Relaxed surfaces of PtMgO4H2 (P63/m)

Miller indices refer to the conventional cell with roughly a = 14.6 Å, c = 3.1 Å. A slab's termination, or an adsorbate's site, needn't be the most stable one. Unless it was free, the lattice is the bulk crystal's, which may come from another functional.

A (10-10) slab (12 H, 6 Mg, 24 O and 6 Pt atoms), relaxed in r2SCAN with the first 15 atoms held:
48
Lattice="3.1271 0 0 0 14.5181 0 0 0 27.8834" pbc="T T F"
O 2.345 13.849 11.844
H 2.345 4.434 11.875
Mg 0.782 12.487 12.147
H 2.345 10.26 12.178
O 2.345 11.166 12.528
Mg 2.345 1.261 12.591
O 2.345 3.087 13.515
O 0.782 0.931 13.926
O 0.782 12.6 14.19
H 0.782 0.175 14.536
Pt 2.345 11.382 14.574
Pt 0.782 2.81 14.762
O 0.782 10.147 15.043
O 0.782 4.66 15.543
O 2.345 2.599 16.066
H 0.782 9.832 7.338
H 2.345 2.38 8.015
O 0.782 10.237 8.209
O 2.345 7.585 8.62
O 0.782 5.011 8.917
O 2.345 2.294 8.969
Mg 2.345 11.098 9.295
Pt 0.782 8.533 9.509
H 0.782 13.13 9.702
Pt 2.345 5.901 9.79
Mg 0.782 3.162 9.905
O 0.782 12.203 9.954
O 2.345 9.469 10.403
H 0.782 1.065 10.578
O 0.782 6.929 10.661
O 2.345 4.254 10.92
H 2.345 14.143 10.93
O 0.782 1.685 11.312
O 2.345 11.59 16.578
Pt 2.345 4.438 16.866
Pt 0.782 10.34 17.019
H 2.345 7.012 17.108
O 2.345 9.118 17.359
O 2.345 6.304 17.765
O 0.782 4.131 18.088
O 0.782 10.51 19.091
Mg 0.782 5.85 19.158
H 0.782 11.452 19.282
Mg 2.345 9.033 19.358
O 0.782 8.023 19.966
O 2.345 5.652 20.389
H 0.782 7.475 20.758
H 2.345 4.89 20.969

A (21-31) slab (48 H, 24 Mg, 96 O and 24 Pt atoms), relaxed in r2SCAN:
192
Lattice="14.8511 0 0 -5.7794 14.7135 0 0 0 25.0142" pbc="T T F"
H 4.528 12.513 6.172
H 9.106 10.182 6.88
H -4.184 12.717 6.963
O 4.429 13.02 6.978
H -2.572 9.459 7.138
O 11.86 3.614 7.297
Pt 2.659 13.916 7.3
H 1.035 0.616 7.439
H 7.329 7.408 7.377
O 11.699 6.497 7.542
O -3.442 9.467 7.545
O 2.816 3.812 7.625
O 6.794 8.163 7.631
O 8.796 10.615 7.679
O 0.933 14.49 7.673
O 4.794 5.896 7.829
O -3.834 12.692 7.855
O 1.567 0.906 8.183
H 4.549 1.752 8.369
Mg 12.398 2.126 8.442
H 7.581 12.224 8.352
Mg 7.127 9.978 8.468
O 9.542 0.024 8.649
Pt 5.101 7.628 8.589
Mg -2.745 14.163 8.579
Mg 1.418 2.854 8.688
Pt 11.712 4.879 8.66
Pt 3.129 5.297 8.681
Mg 10.526 10.923 8.741
Pt 11.229 7.878 8.769
Mg 5.308 13.339 8.759
O 6.834 12.056 8.944
O 4.345 1.029 8.974
O 12.321 0.253 9.092
H 7.396 14.524 9.088
O -0.593 2.508 9.2
O 5.3 9.558 9.238
O -1.078 13.163 9.15
H 0.597 5.436 9.268
H -0.367 1.598 9.429
O 3.296 7.259 9.378
Pt 0.217 14.52 9.443
O 1.285 4.801 9.505
H 9.617 12.87 9.467
O -1.579 5.35 9.824
O 11.656 3.219 9.899
H -1.832 11.564 9.889
O 10.955 6.297 9.981
O 10.404 9.285 10.032
O 1.694 13.379 10.02
H 1.611 0.149 10.068
O 7.333 1.256 10.106
O -2.13 8.256 10.055
O -2.739 11.298 10.143
O 9.526 12.253 10.206
H 10.813 2.924 10.302
O 7.699 9.772 10.396
Pt 8.834 0.012 10.483
O 5.646 7.394 10.516
O -3.424 14.432 10.513
O 2.152 2.56 10.607
O 3.766 5.116 10.568
H 8.481 9.226 10.606
O 4.702 13.483 10.726
Mg 13.372 3.587 10.934
Mg 7.688 11.787 10.901
Mg 3.662 1.258 11.004
H 1.337 2.238 11.004
O 10.16 1.442 11.121
H 5.204 3.538 11.108
Pt 5.844 9.311 11.15
Pt -2.305 6.608 11.201
H 8.402 13.957 11.208
O 5.339 0.143 11.318
Pt 3.844 6.97 11.306
Pt -2.933 9.631 11.301
H 4.615 12.674 11.262
Mg 11.817 0.289 11.353
Mg 1.992 4.483 11.424
Mg -3.7 12.61 11.436
O 5.019 2.755 11.646
O 7.583 13.74 11.668
O 5.927 11.199 11.796
H 1.294 7.069 11.918
O 4.023 8.901 11.903
Pt 6.627 1.518 11.995
O 13.071 1.841 11.953
H 13.867 1.315 12.061
O 0.154 4.007 12.097
O 2.036 6.468 12.104
H -4.471 14.556 12.241
O 12.428 4.915 12.323
H -1.158 13.183 12.338
O 8.169 0.283 12.388
O -0.714 6.972 12.412
O -3.124 7.977 12.452
O 7.999 2.892 12.626
O -1.338 9.912 12.562
O -3.748 10.917 12.602
H 11.547 4.706 12.676
O -2.039 12.974 12.691
H 0.008 3.333 12.773
O 8.353 11.421 12.91
O -4.617 13.882 12.917
Pt 9.541 1.657 13.02
H 2.301 1.861 12.953
O 3.097 1.334 13.061
O 6.366 8.988 13.111
H 9.095 10.82 13.096
O 4.461 6.69 13.218
O 2.805 4.149 13.346
O 11.149 0.421 13.368
Mg -0.763 5.279 13.578
Mg 8.397 13.406 13.591
Mg 4.351 2.887 13.661
O 10.829 3.032 13.696
Pt -1.529 8.258 13.713
Pt 6.544 10.919 13.708
H 1.987 3.933 13.806
H 5.773 5.215 13.752
Pt -2.158 11.281 13.813
O 6.008 1.734 13.893
Pt 4.545 8.579 13.865
H 5.184 14.351 13.906
H -0.02 0.938 14.01
Mg 12.506 1.918 14.011
Mg 2.701 6.102 14.113
Mg -2.984 14.302 14.081
O 5.686 4.407 14.288
O 14.016 0.616 14.407
H 1.907 8.663 14.408
O 6.623 12.773 14.446
Pt 7.334 3.164 14.531
O -1.038 3.457 14.501
O 4.743 10.495 14.498
O 2.69 8.118 14.618
H 5.355 0.252 14.712
O 0.862 5.636 14.808
O 8.835 1.919 14.908
H -0.294 3.027 14.946
O -1.724 6.591 14.871
O 8.695 4.51 14.994
O -0.016 8.604 14.982
O -2.333 9.633 14.959
O -0.567 11.592 15.034
H 12.221 6.325 15.125
O -1.268 14.67 15.115
O -2.883 12.539 15.19
H 0.771 5.019 15.547
O 9.103 13.088 15.509
H 1.684 1.578 15.585
Pt 10.172 3.369 15.571
O 7.093 10.63 15.636
H 9.792 12.453 15.747
O 1.91 0.668 15.815
O 5.089 8.331 15.776
O 3.847 2.923 15.923
H 2.992 3.366 15.926
O 11.467 4.727 15.864
O 11.823 2.146 16.04
O 3.554 5.834 16.07
Pt -0.84 10.011 16.245
Mg -0.101 0.321 16.326
Mg 5.081 4.55 16.255
Mg -0.138 6.966 16.274
Pt 7.259 12.592 16.334
O 6.626 3.152 16.365
Mg 13.133 3.726 16.435
Pt 5.288 10.261 16.425
Pt -1.323 13.01 16.354
Mg 3.262 7.911 16.546
Mg 3.77 1.049 16.572
H 11.618 1.424 16.645
H 2.807 5.665 16.663
O -0.25 2.269 16.831
O -0.629 5.197 17.159
O 5.595 11.993 17.185
O 9.455 3.399 17.341
O 1.593 7.274 17.336
O 3.595 9.726 17.383
O 7.573 14.077 17.389
O -1.021 8.422 17.469
O -1.311 11.392 17.473
H 0.282 2.56 17.575
H 3.059 10.481 17.638
Pt 7.729 3.974 17.714
O -1.471 14.276 17.717
H -1.891 8.43 17.877
O 5.96 4.869 18.036
H -0.278 5.172 18.051
H 1.283 7.707 18.134
H 5.86 5.377 18.842
